Relaxed structures: F-43m BeS(100) on P42/mnm SnO2(100)

4 cells of BeS(100) on 3 of SnO2(100), with [010] along [010]; the film is strained by −1.2% and −2.3% in the plane and +1.5% along its normal. The learned potential PET-MAD placed the film on the substrate, for up to three pairs of terminations. DFT then relaxed up to 6 Å on each side of the interface, with the rest of the substrate held and the rest of the film rigid, and the same atoms of each slab alone.

The interface (32 Be, 48 O, 32 S and 24 Sn atoms), relaxed in r2SCAN+rVV10:
136
Lattice="0 4.7519 0 -9.6145 0 0 0 0 51.84" pbc="T T F"
O -6.41 1.725 6.526
O -3.206 1.725 6.526
O -0.001 1.725 6.526
Sn -8.013 2.321 7.56
Sn -4.808 2.321 7.56
Sn -1.603 2.321 7.56
O -6.41 3.425 8.419
O -3.205 3.425 8.419
O 0 3.425 8.419
O -8.013 0.973 9.077
O -4.809 0.973 9.077
O -1.604 0.973 9.077
Sn -6.411 0.005 9.962
Sn -3.206 0.005 9.962
Sn -0.001 0.005 9.962
O -8.013 3.822 10.87
O -4.809 3.822 10.87
O -1.604 3.822 10.87
O -6.41 1.451 11.421
O -3.205 1.451 11.421
O 0 1.451 11.421
Sn -8.012 2.376 12.334
Sn -4.807 2.376 12.334
Sn -1.602 2.376 12.334
O -6.41 3.3 13.257
O -3.205 3.3 13.257
O 0 3.3 13.257
O -8.012 0.923 13.786
O -4.807 0.923 13.786
O -1.602 0.923 13.786
Sn -6.41 0 14.71
Sn -3.205 0 14.71
Sn 0 0 14.71
O -8.012 3.828 15.633
O -4.807 3.828 15.633
O -1.602 3.828 15.633
O -6.41 1.452 16.162
O -3.205 1.452 16.162
O 0 1.452 16.162
Sn -8.012 2.376 17.086
Sn -4.807 2.376 17.086
Sn -1.602 2.376 17.086
O -6.41 3.3 18.009
O -3.205 3.3 18.009
O 0 3.3 18.009
O -8.012 0.923 18.538
O -4.807 0.923 18.538
O -1.602 0.923 18.538
Sn -6.41 0 19.462
Sn -3.205 0 19.462
Sn 0 0 19.462
O -8.013 3.849 20.403
O -4.805 3.841 20.417
O -1.602 3.863 20.413
O -9.61 1.496 20.845
O -6.381 1.498 20.875
O -3.24 1.476 20.901
Sn -7.976 2.366 21.811
Sn -1.617 2.353 21.771
Sn -4.826 2.371 21.895
O -9.611 3.129 22.814
O -3.198 3.257 22.811
O -6.411 3.278 22.867
O -8.025 0.743 23.046
O -1.615 0.837 23.123
O -4.848 0.77 23.282
Sn -0.044 4.736 23.99
Sn -3.175 4.729 24.237
Sn -6.5 0.118 24.376
O -1.479 3.983 25.188
O -8.435 4.617 25.488
S -7.059 2.22 25.574
S -3.214 1.919 25.66
O -5.055 4.384 25.919
Be -1.648 3.111 26.507
Be -8.312 0.885 26.687
Be -5.88 3.311 26.837
Be -4.189 0.641 26.89
S -0.218 1.99 27.715
S -2.688 4.3 27.954
S -7.317 4.389 28.046
S -5.043 1.983 28.187
Be -1.401 0.792 29.081
Be -8.644 3.168 29.107
Be -6.249 0.804 29.343
Be -3.769 3.148 29.291
S -2.561 1.945 30.439
S -0.217 4.358 30.37
S -7.48 2.009 30.459
S -5.001 4.349 30.493
Be -8.621 0.789 31.668
Be -3.814 0.789 31.668
Be -6.218 3.165 31.668
Be -1.41 3.165 31.668
S -5.016 1.977 32.903
S -0.209 1.977 32.903
S -7.419 4.353 32.903
S -2.612 4.353 32.903
Be -6.218 0.789 34.138
Be -1.41 0.789 34.138
Be -8.621 3.165 34.138
Be -3.814 3.165 34.138
S -7.419 1.977 35.372
S -2.612 1.977 35.372
S -5.016 4.353 35.372
S -0.209 4.353 35.372
Be -8.621 0.789 36.607
Be -3.814 0.789 36.607
Be -6.218 3.165 36.607
Be -1.41 3.165 36.607
S -5.016 1.977 37.842
S -0.209 1.977 37.842
S -7.419 4.353 37.842
S -2.612 4.353 37.842
Be -6.218 0.789 39.077
Be -1.41 0.789 39.077
Be -8.621 3.165 39.077
Be -3.814 3.165 39.077
S -7.417 1.979 40.294
S -2.61 1.979 40.294
S -5.013 4.354 40.314
S -0.206 4.354 40.314
Be -8.602 0.805 41.528
Be -3.795 0.805 41.528
Be -6.232 3.152 41.527
Be -1.425 3.152 41.527
S -5.01 1.981 42.765
S -0.203 1.981 42.765
S -7.414 4.357 42.776
S -2.607 4.357 42.776
Be -5.918 0.501 43.889
Be -1.11 0.501 43.889
Be -8.911 3.459 43.891
Be -4.103 3.459 43.891
S -5.012 4.356 45.326
S -0.204 4.356 45.326

The strained slab of F-43m BeS(100) alone (32 Be and 32 S atoms), relaxed in r2SCAN+rVV10:
64
Lattice="0 4.7519 0 -9.6145 0 0 0 0 33.6" pbc="T T F"
S -7.421 1.967 6.831
S -2.614 1.965 6.83
Be -8.333 1.061 8.251
Be -3.526 1.06 8.251
Be -6.506 2.87 8.252
Be -1.699 2.868 8.252
S -5.016 1.965 9.389
S -0.209 1.965 9.39
S -7.42 4.342 9.401
S -2.612 4.341 9.401
Be -6.2 0.763 10.639
Be -1.394 0.762 10.639
Be -8.637 3.167 10.639
Be -3.831 3.167 10.638
S -7.419 1.965 11.858
S -2.612 1.965 11.858
S -5.015 4.341 11.875
S -0.208 4.341 11.874
Be -8.62 0.777 13.094
Be -3.813 0.777 13.094
Be -6.217 3.153 13.094
Be -1.41 3.153 13.094
S -5.015 1.965 14.329
S -0.208 1.965 14.329
S -7.419 4.341 14.329
S -2.611 4.341 14.329
Be -6.217 0.777 15.563
Be -1.41 0.777 15.563
Be -8.62 3.153 15.563
Be -3.813 3.153 15.563
S -7.419 1.965 16.798
S -2.611 1.965 16.798
S -5.015 4.341 16.798
S -0.208 4.341 16.798
Be -8.62 0.777 18.033
Be -3.813 0.777 18.033
Be -6.217 3.153 18.033
Be -1.41 3.153 18.033
S -5.015 1.965 19.268
S -0.208 1.965 19.268
S -7.419 4.341 19.268
S -2.611 4.341 19.268
Be -6.217 0.777 20.503
Be -1.41 0.777 20.503
Be -8.62 3.153 20.503
Be -3.813 3.153 20.503
S -7.417 1.966 21.719
S -2.609 1.966 21.719
S -5.013 4.342 21.74
S -0.205 4.342 21.74
Be -8.601 0.793 22.953
Be -3.794 0.793 22.953
Be -6.231 3.139 22.953
Be -1.424 3.139 22.953
S -5.009 1.968 24.191
S -0.202 1.968 24.191
S -7.414 4.344 24.201
S -2.606 4.344 24.201
Be -5.917 0.488 25.315
Be -1.109 0.488 25.315
Be -8.91 3.447 25.316
Be -4.103 3.447 25.316
S -5.011 4.344 26.752
S -0.204 4.344 26.752

The interface (32 Be, 48 O, 32 S and 24 Sn atoms), relaxed in r2SCAN+rVV10:
136
Lattice="0 4.7519 0 -9.6145 0 0 0 0 51.84" pbc="T T F"
O -6.41 1.725 6.711
O -3.206 1.725 6.711
O -0.001 1.725 6.711
Sn -8.013 2.321 7.745
Sn -4.808 2.321 7.745
Sn -1.603 2.321 7.745
O -6.41 3.425 8.604
O -3.205 3.425 8.604
O 0 3.425 8.604
O -8.013 0.973 9.262
O -4.809 0.973 9.262
O -1.604 0.973 9.262
Sn -6.411 0.005 10.147
Sn -3.206 0.005 10.147
Sn -0.001 0.005 10.147
O -8.013 3.822 11.055
O -4.809 3.822 11.055
O -1.604 3.822 11.055
O -6.41 1.451 11.606
O -3.205 1.451 11.606
O 0 1.451 11.606
Sn -8.012 2.376 12.519
Sn -4.807 2.376 12.519
Sn -1.602 2.376 12.519
O -6.41 3.3 13.442
O -3.205 3.3 13.442
O 0 3.3 13.442
O -8.012 0.923 13.971
O -4.807 0.923 13.971
O -1.602 0.923 13.971
Sn -6.41 0 14.895
Sn -3.205 0 14.895
Sn 0 0 14.895
O -8.012 3.828 15.818
O -4.807 3.828 15.818
O -1.602 3.828 15.818
O -6.41 1.452 16.347
O -3.205 1.452 16.347
O 0 1.452 16.347
Sn -8.012 2.376 17.271
Sn -4.807 2.376 17.271
Sn -1.602 2.376 17.271
O -6.41 3.3 18.194
O -3.205 3.3 18.194
O 0 3.3 18.194
O -8.012 0.923 18.723
O -4.807 0.923 18.723
O -1.602 0.923 18.723
Sn -6.41 0 19.647
Sn -3.205 0 19.647
Sn 0 0 19.647
O -8.031 3.802 20.544
O -4.8 3.808 20.514
O -1.592 3.809 20.558
O -3.186 1.418 21.147
O -6.424 1.397 21.155
O -0.003 1.424 21.169
Sn -8.034 2.385 22.046
Sn -4.796 2.409 21.976
Sn -1.591 2.392 22.064
O -6.422 3.417 22.736
O -3.186 3.406 22.849
O -0.01 3.372 22.987
O -4.814 1.144 23.553
O -8.018 1.048 23.677
O -1.588 1.058 23.672
Sn -6.375 4.713 24.262
Sn -3.268 0.012 24.367
Sn -9.598 4.683 24.589
O -4.854 3.817 25.101
O -7.869 3.645 25.164
O -1.726 3.966 25.424
Be -7.634 3.428 26.682
Be -2.236 3.675 26.872
S -6.245 2.241 27.435
S -8.79 0.006 27.577
S -3.755 0.004 27.557
S -1.316 2.192 27.7
Be -5.052 3.508 28.68
Be -7.454 1.201 28.765
Be -2.642 1.156 28.871
Be -0.284 3.511 28.883
S -3.884 2.358 30.028
S -6.258 4.707 29.973
S -8.634 2.349 30.062
S -1.456 4.71 30.113
Be -5.071 1.153 31.245
Be -0.245 1.163 31.288
Be -7.441 3.55 31.264
Be -2.677 3.521 31.283
S -6.262 2.346 32.504
S -1.454 2.346 32.504
S -8.665 4.722 32.504
S -3.858 4.722 32.504
Be -7.464 1.158 33.739
Be -2.656 1.158 33.739
Be -5.06 3.534 33.739
Be -0.253 3.534 33.739
S -8.665 2.346 34.974
S -3.858 2.346 34.974
S -6.262 4.722 34.974
S -1.454 4.722 34.974
Be -5.06 1.158 36.208
Be -0.253 1.158 36.208
Be -7.464 3.534 36.208
Be -2.656 3.534 36.208
S -6.262 2.346 37.443
S -1.454 2.346 37.443
S -8.665 4.722 37.443
S -3.858 4.722 37.443
Be -7.464 1.158 38.678
Be -2.656 1.158 38.678
Be -5.06 3.534 38.678
Be -0.253 3.534 38.678
S -8.665 2.346 39.913
S -3.858 2.346 39.913
S -6.262 4.722 39.913
S -1.454 4.722 39.913
Be -5.06 1.159 41.128
Be -0.253 1.159 41.128
Be -7.463 3.534 41.138
Be -2.656 3.534 41.138
S -6.255 2.342 42.363
S -1.447 2.342 42.363
S -8.669 4.729 42.364
S -3.861 4.729 42.364
Be -7.462 1.161 43.603
Be -2.654 1.161 43.603
Be -5.058 3.533 43.6
Be -0.251 3.533 43.6
S -8.552 2.458 44.876
S -3.745 2.458 44.876
S -6.364 4.615 44.872
S -1.556 4.615 44.872
Be -5.054 1.161 45.081
Be -0.246 1.161 45.081

The strained slab of F-43m BeS(100) alone (32 Be and 32 S atoms), relaxed in r2SCAN+rVV10:
64
Lattice="0 4.7519 0 -9.6145 0 0 0 0 32" pbc="T T F"
Be -7.455 3.554 7.091
Be -2.649 3.553 7.09
S -8.766 0.1 7.321
S -3.959 0.1 7.321
S -6.145 2.255 7.321
S -1.339 2.255 7.321
Be -7.455 1.177 8.596
Be -2.648 1.177 8.596
Be -5.052 3.553 8.594
Be -0.245 3.553 8.594
S -8.655 2.368 9.839
S -3.847 2.368 9.839
S -6.257 4.737 9.839
S -1.449 4.737 9.84
Be -5.051 1.176 11.065
Be -0.244 1.176 11.065
Be -7.455 3.552 11.069
Be -2.648 3.552 11.069
S -6.253 2.364 12.295
S -1.445 2.364 12.295
S -8.656 4.74 12.295
S -3.849 4.74 12.295
Be -7.454 1.176 13.53
Be -2.647 1.176 13.53
Be -5.051 3.552 13.53
Be -0.243 3.552 13.53
S -8.656 2.364 14.765
S -3.849 2.364 14.765
S -6.253 4.74 14.765
S -1.445 4.74 14.765
Be -5.051 1.176 16
Be -0.243 1.176 16
Be -7.454 3.552 16
Be -2.647 3.552 16
S -6.253 2.364 17.235
S -1.445 2.364 17.235
S -8.656 4.74 17.235
S -3.849 4.74 17.235
Be -7.454 1.176 18.47
Be -2.647 1.176 18.47
Be -5.051 3.552 18.47
Be -0.243 3.552 18.47
S -8.656 2.364 19.704
S -3.849 2.364 19.704
S -6.253 4.74 19.704
S -1.445 4.74 19.704
Be -5.051 1.177 20.919
Be -0.244 1.177 20.919
Be -7.454 3.552 20.929
Be -2.647 3.552 20.929
S -6.245 2.36 22.155
S -1.438 2.36 22.155
S -8.659 4.747 22.156
S -3.852 4.747 22.156
Be -7.452 1.179 23.394
Be -2.645 1.179 23.394
Be -5.049 3.551 23.392
Be -0.241 3.551 23.392
S -8.543 2.476 24.667
S -3.735 2.476 24.667
S -6.354 4.633 24.663
S -1.547 4.633 24.663
Be -5.044 1.179 24.872
Be -0.237 1.179 24.872
